Relaxed structures: P-3m1 MgCl2(0001) on F-43m AlSb(110)

12 cells of MgCl2(0001) on 5 of AlSb(110), with [1-210] along [1-11]; the film is strained by +0.5% and −1.5% in the plane and +0.3% along its normal. The learned potential PET-MAD placed the film on the substrate, for up to three pairs of terminations. DFT then relaxed up to 6 Å on each side of the interface, with the rest of the substrate held and the rest of the film rigid, and the same atoms of each slab alone.

The interface (55 Al, 96 Cl, 48 Mg and 55 Sb atoms), relaxed in r2SCAN+rVV10:
254
Lattice="-8.7189 6.1652 0 -4.3594 -12.3304 0 0 0 60.48" pbc="T T F"
Sb -6.543 -10.596 7.225
Sb -10.903 -4.431 7.225
Sb -6.543 -4.431 7.225
Sb -2.184 -4.431 7.225
Sb -6.543 1.735 7.225
Al -4.366 -11.844 8.035
Al -8.726 -5.679 8.035
Al -4.366 -5.679 8.035
Al -8.726 0.486 8.035
Al -4.366 0.486 8.035
Al -6.537 -9.275 9.553
Al -10.896 -3.109 9.553
Al -6.537 -3.109 9.553
Al -2.177 -3.109 9.553
Al -6.537 3.056 9.553
Sb -8.717 -7.724 9.691
Sb -4.357 -7.724 9.691
Sb -8.717 -1.559 9.691
Sb -4.357 -1.559 9.691
Sb -8.717 4.606 9.691
Sb -6.538 -10.76 11.806
Sb -10.897 -4.595 11.806
Sb -6.538 -4.595 11.806
Sb -2.178 -4.595 11.806
Sb -6.538 1.571 11.806
Al -4.36 -12.31 11.851
Al -8.72 -6.145 11.851
Al -4.36 -6.145 11.851
Al -8.72 0.02 11.851
Al -4.36 0.02 11.851
Al -6.539 -9.248 14.008
Sb -8.719 -7.707 14.008
Sb -4.359 -7.707 14.008
Al -10.899 -3.083 14.008
Al -6.539 -3.083 14.008
Al -2.18 -3.083 14.008
Sb -8.719 -1.541 14.008
Sb -4.359 -1.541 14.008
Al -6.539 3.083 14.008
Sb -8.719 4.624 14.008
Al -8.719 -6.165 16.188
Al -4.359 -6.165 16.188
Sb -10.899 -4.624 16.188
Sb -6.539 -4.624 16.188
Sb -2.18 -4.624 16.188
Al -8.719 0 16.188
Al -4.359 0 16.188
Al 0 0 16.188
Sb -6.539 1.541 16.188
Sb -2.18 1.541 16.188
Al -6.539 -9.248 18.368
Sb -8.719 -7.707 18.368
Sb -4.359 -7.707 18.368
Al -10.899 -3.083 18.368
Al -6.539 -3.083 18.368
Al -2.18 -3.083 18.368
Sb -8.719 -1.541 18.368
Sb -4.359 -1.541 18.368
Al -6.539 3.083 18.368
Sb -8.719 4.624 18.368
Al -8.719 -6.165 20.547
Al -4.359 -6.165 20.547
Sb -10.899 -4.624 20.547
Sb -6.539 -4.624 20.547
Sb -2.18 -4.624 20.547
Al -8.719 0 20.547
Al -4.359 0 20.547
Al 0 0 20.547
Sb -6.539 1.541 20.547
Sb -2.18 1.541 20.547
Al -6.539 -9.248 22.727
Sb -8.719 -7.707 22.727
Sb -4.359 -7.707 22.727
Al -10.899 -3.083 22.727
Al -6.539 -3.083 22.727
Al -2.18 -3.083 22.727
Sb -8.719 -1.541 22.727
Sb -4.359 -1.541 22.727
Al -6.539 3.083 22.727
Sb -8.719 4.624 22.727
Al -4.36 -12.321 24.885
Sb -6.541 -10.774 24.918
Al -8.723 -6.153 24.883
Al -4.363 -6.159 24.889
Sb -10.902 -4.601 24.927
Sb -6.543 -4.606 24.925
Sb -2.182 -4.611 24.919
Al -8.722 0.004 24.889
Al -4.363 0.008 24.885
Sb -6.544 1.557 24.92
Sb -8.724 -7.738 27.047
Sb -4.365 -1.581 27.049
Sb -4.362 -7.734 27.063
Sb -8.724 -1.569 27.066
Sb -8.725 4.593 27.053
Al -6.544 -9.283 27.151
Al -10.902 -3.121 27.173
Al -6.547 -3.124 27.169
Al -2.183 -3.123 27.155
Al -6.544 3.047 27.154
Al -4.374 -11.869 28.725
Al -8.724 -5.712 28.724
Al -4.367 -5.698 28.735
Al -8.725 0.471 28.734
Al -4.366 0.458 28.707
Sb -6.558 -10.588 29.487
Sb -10.906 -4.444 29.504
Sb -6.552 -4.429 29.51
Sb -2.188 -4.411 29.504
Sb -6.533 1.741 29.489
Cl -5.663 -10.695 33.046
Cl -8.603 -8.641 32.972
Cl -5.319 -7.099 32.989
Cl -11.513 -6.584 33.002
Cl -2.054 -5.569 33.046
Cl -8.254 -5.046 32.986
Cl -4.946 -3.503 32.992
Cl -11.144 -2.968 33.044
Cl -1.684 -1.954 33.008
Cl -7.883 -1.44 32.98
Cl -4.601 0.097 32.971
Cl -7.537 2.154 33.034
Mg -7.023 -3.333 34.341
Mg -4.478 -8.976 34.413
Mg -7.393 -6.933 34.35
Mg -4.122 -5.387 34.389
Mg -10.3 -4.873 34.385
Mg -3.753 -1.789 34.363
Mg -9.928 -1.28 34.417
Mg -0.484 -0.253 34.41
Mg -6.666 0.262 34.366
Mg -3.392 1.807 34.36
Mg -9.576 2.323 34.413
Mg -6.3 3.86 34.372
Cl -9.447 -6.767 35.747
Cl -6.192 -5.219 35.737
Cl -5.819 -1.624 35.733
Cl -5.447 1.969 35.742
Cl -6.557 -8.806 35.753
Cl -3.285 -7.265 35.79
Cl -12.345 -4.71 35.785
Cl -2.919 -3.668 35.771
Cl -9.066 -3.171 35.759
Cl -2.564 -0.081 35.758
Cl -8.713 0.425 35.779
Cl -8.354 4.032 35.779
Cl -5.71 -10.724 38.858
Cl -8.616 -8.669 38.858
Cl -5.346 -7.128 38.858
Cl -11.522 -6.614 38.858
Cl -2.077 -5.586 38.858
Cl -8.252 -5.072 38.858
Cl -4.983 -3.531 38.858
Cl -11.159 -3.017 38.858
Cl -1.713 -1.99 38.858
Cl -7.889 -1.476 38.858
Cl -4.62 0.065 38.858
Cl -7.526 2.12 38.858
Mg -4.501 -9.014 40.232
Mg -7.407 -6.959 40.232
Mg -4.138 -5.418 40.232
Mg -10.314 -4.904 40.232
Mg -7.044 -3.363 40.232
Mg -3.774 -1.821 40.232
Mg -9.95 -1.308 40.232
Mg -0.505 -0.28 40.232
Mg -6.681 0.234 40.232
Mg -3.411 1.775 40.232
Mg -9.587 2.289 40.232
Mg -6.317 3.83 40.232
Cl -6.563 -8.847 41.604
Cl -3.293 -7.306 41.604
Cl -9.469 -6.792 41.604
Cl -6.2 -5.251 41.604
Cl -12.376 -4.737 41.604
Cl -2.93 -3.709 41.604
Cl -9.106 -3.195 41.604
Cl -5.836 -1.654 41.604
Cl -2.567 -0.113 41.604
Cl -8.743 0.401 41.604
Cl -5.473 1.942 41.604
Cl -8.379 3.997 41.604
Cl -5.71 -10.724 44.721
Cl -8.616 -8.669 44.721
Cl -5.346 -7.128 44.721
Cl -11.522 -6.614 44.721
Cl -2.077 -5.586 44.721
Cl -8.252 -5.072 44.721
Cl -4.983 -3.531 44.721
Cl -11.159 -3.017 44.721
Cl -1.713 -1.99 44.721
Cl -7.889 -1.476 44.721
Cl -4.62 0.065 44.721
Cl -7.526 2.12 44.721
Mg -4.501 -9.014 46.094
Mg -7.407 -6.959 46.094
Mg -4.138 -5.418 46.094
Mg -10.314 -4.904 46.094
Mg -7.044 -3.363 46.094
Mg -3.774 -1.821 46.094
Mg -9.95 -1.308 46.094
Mg -0.505 -0.28 46.094
Mg -6.681 0.234 46.094
Mg -3.411 1.775 46.094
Mg -9.587 2.289 46.094
Mg -6.317 3.83 46.094
Cl -6.563 -8.847 47.467
Cl -3.293 -7.306 47.467
Cl -9.469 -6.792 47.467
Cl -6.2 -5.251 47.467
Cl -12.376 -4.737 47.467
Cl -2.93 -3.709 47.467
Cl -9.106 -3.195 47.467
Cl -5.836 -1.654 47.467
Cl -2.567 -0.113 47.467
Cl -8.743 0.401 47.467
Cl -5.473 1.942 47.467
Cl -8.379 3.997 47.467
Cl -5.729 -10.751 50.538
Cl -8.635 -8.696 50.538
Cl -5.366 -7.155 50.538
Cl -11.542 -6.641 50.538
Cl -2.096 -5.614 50.538
Cl -8.272 -5.1 50.538
Cl -5.002 -3.558 50.538
Cl -11.178 -3.045 50.538
Cl -1.733 -2.017 50.538
Cl -7.909 -1.503 50.538
Cl -4.639 0.038 50.538
Cl -7.545 2.093 50.538
Mg -4.522 -9.041 51.909
Mg -7.428 -6.986 51.909
Mg -4.159 -5.444 51.909
Mg -10.334 -4.931 51.909
Mg -7.065 -3.389 51.909
Mg -3.795 -1.848 51.909
Mg -9.971 -1.334 51.909
Mg -0.526 -0.307 51.909
Mg -6.702 0.207 51.909
Mg -3.432 1.748 51.909
Mg -9.608 2.262 51.909
Mg -6.338 3.804 51.909
Cl -6.582 -8.874 53.29
Cl -3.312 -7.333 53.29
Cl -9.488 -6.819 53.29
Cl -6.218 -5.277 53.29
Cl -12.394 -4.764 53.29
Cl -2.949 -3.736 53.29
Cl -9.125 -3.222 53.29
Cl -5.855 -1.681 53.29
Cl -2.586 -0.14 53.29
Cl -8.761 0.374 53.29
Cl -5.492 1.915 53.29
Cl -8.398 3.97 53.29

The strained slab of P-3m1 MgCl2(0001) alone (96 Cl and 48 Mg atoms), relaxed in r2SCAN+rVV10:
144
Lattice="-8.7189 6.1652 0 -4.3594 -12.3304 0 0 0 33.6" pbc="T T F"
Cl -5.694 -10.702 6.666
Cl -8.6 -8.647 6.667
Cl -5.329 -7.106 6.667
Cl -11.506 -6.591 6.668
Cl -2.059 -5.564 6.667
Cl -8.235 -5.052 6.667
Cl -4.966 -3.51 6.668
Cl -11.143 -2.995 6.667
Cl -1.696 -1.968 6.667
Cl -7.873 -1.454 6.666
Cl -4.604 0.088 6.666
Cl -7.509 2.143 6.666
Mg -4.485 -8.991 8.049
Mg -7.39 -6.936 8.049
Mg -4.12 -5.394 8.049
Mg -10.296 -4.88 8.049
Mg -7.027 -3.338 8.049
Mg -3.757 -1.797 8.048
Mg -9.933 -1.284 8.05
Mg -0.489 -0.256 8.049
Mg -6.665 0.258 8.049
Mg -3.395 1.799 8.049
Mg -9.57 2.313 8.049
Mg -6.301 3.854 8.049
Cl -6.545 -8.824 9.421
Cl -3.275 -7.283 9.42
Cl -9.45 -6.769 9.42
Cl -6.181 -5.227 9.421
Cl -12.357 -4.714 9.42
Cl -2.912 -3.685 9.42
Cl -9.087 -3.172 9.421
Cl -5.817 -1.63 9.42
Cl -2.549 -0.089 9.421
Cl -8.725 0.425 9.421
Cl -5.455 1.965 9.421
Cl -8.361 4.022 9.422
Cl -5.709 -10.736 12.503
Cl -8.616 -8.681 12.503
Cl -5.346 -7.139 12.503
Cl -11.522 -6.626 12.503
Cl -2.076 -5.598 12.503
Cl -8.252 -5.084 12.503
Cl -4.983 -3.543 12.503
Cl -11.159 -3.029 12.503
Cl -1.713 -2.002 12.503
Cl -7.889 -1.488 12.503
Cl -4.619 0.053 12.503
Cl -7.526 2.108 12.503
Mg -4.501 -9.026 13.876
Mg -7.407 -6.971 13.876
Mg -4.138 -5.43 13.876
Mg -10.313 -4.916 13.876
Mg -7.044 -3.375 13.876
Mg -3.774 -1.833 13.876
Mg -9.95 -1.32 13.876
Mg -0.505 -0.292 13.876
Mg -6.681 0.222 13.876
Mg -3.411 1.763 13.876
Mg -9.587 2.277 13.876
Mg -6.317 3.818 13.876
Cl -6.563 -8.859 15.249
Cl -3.293 -7.317 15.249
Cl -9.469 -6.804 15.249
Cl -6.199 -5.262 15.249
Cl -12.375 -4.749 15.249
Cl -2.93 -3.721 15.249
Cl -9.106 -3.207 15.249
Cl -5.836 -1.666 15.249
Cl -2.567 -0.125 15.249
Cl -8.742 0.389 15.249
Cl -5.473 1.93 15.249
Cl -8.379 3.985 15.249
Cl -5.709 -10.736 18.365
Cl -8.616 -8.681 18.365
Cl -5.346 -7.139 18.365
Cl -11.522 -6.626 18.365
Cl -2.076 -5.598 18.365
Cl -8.252 -5.084 18.365
Cl -4.983 -3.543 18.365
Cl -11.159 -3.029 18.365
Cl -1.713 -2.002 18.365
Cl -7.889 -1.488 18.365
Cl -4.619 0.053 18.365
Cl -7.526 2.108 18.365
Mg -4.501 -9.026 19.738
Mg -7.407 -6.971 19.738
Mg -4.138 -5.43 19.738
Mg -10.313 -4.916 19.738
Mg -7.044 -3.375 19.738
Mg -3.774 -1.833 19.738
Mg -9.95 -1.32 19.738
Mg -0.505 -0.292 19.738
Mg -6.681 0.222 19.738
Mg -3.411 1.763 19.738
Mg -9.587 2.277 19.738
Mg -6.317 3.818 19.738
Cl -6.563 -8.859 21.111
Cl -3.293 -7.317 21.111
Cl -9.469 -6.804 21.111
Cl -6.199 -5.262 21.111
Cl -12.375 -4.749 21.111
Cl -2.93 -3.721 21.111
Cl -9.106 -3.207 21.111
Cl -5.836 -1.666 21.111
Cl -2.567 -0.125 21.111
Cl -8.742 0.389 21.111
Cl -5.473 1.93 21.111
Cl -8.379 3.985 21.111
Cl -5.729 -10.763 24.182
Cl -8.635 -8.708 24.182
Cl -5.365 -7.167 24.182
Cl -11.541 -6.653 24.182
Cl -2.096 -5.625 24.182
Cl -8.272 -5.112 24.182
Cl -5.002 -3.57 24.182
Cl -11.178 -3.057 24.182
Cl -1.733 -2.029 24.182
Cl -7.908 -1.515 24.182
Cl -4.639 0.026 24.182
Cl -7.545 2.081 24.182
Mg -4.522 -9.053 25.553
Mg -7.428 -6.998 25.553
Mg -4.158 -5.456 25.553
Mg -10.334 -4.943 25.553
Mg -7.065 -3.401 25.553
Mg -3.795 -1.86 25.553
Mg -9.971 -1.346 25.553
Mg -0.525 -0.319 25.553
Mg -6.701 0.195 25.553
Mg -3.432 1.736 25.553
Mg -9.608 2.25 25.553
Mg -6.338 3.792 25.553
Cl -6.582 -8.886 26.934
Cl -3.312 -7.344 26.934
Cl -9.488 -6.831 26.934
Cl -6.218 -5.289 26.934
Cl -12.394 -4.776 26.934
Cl -2.949 -3.748 26.934
Cl -9.124 -3.234 26.934
Cl -5.855 -1.693 26.934
Cl -2.585 -0.152 26.934
Cl -8.761 0.362 26.934
Cl -5.492 1.903 26.934
Cl -8.398 3.958 26.934
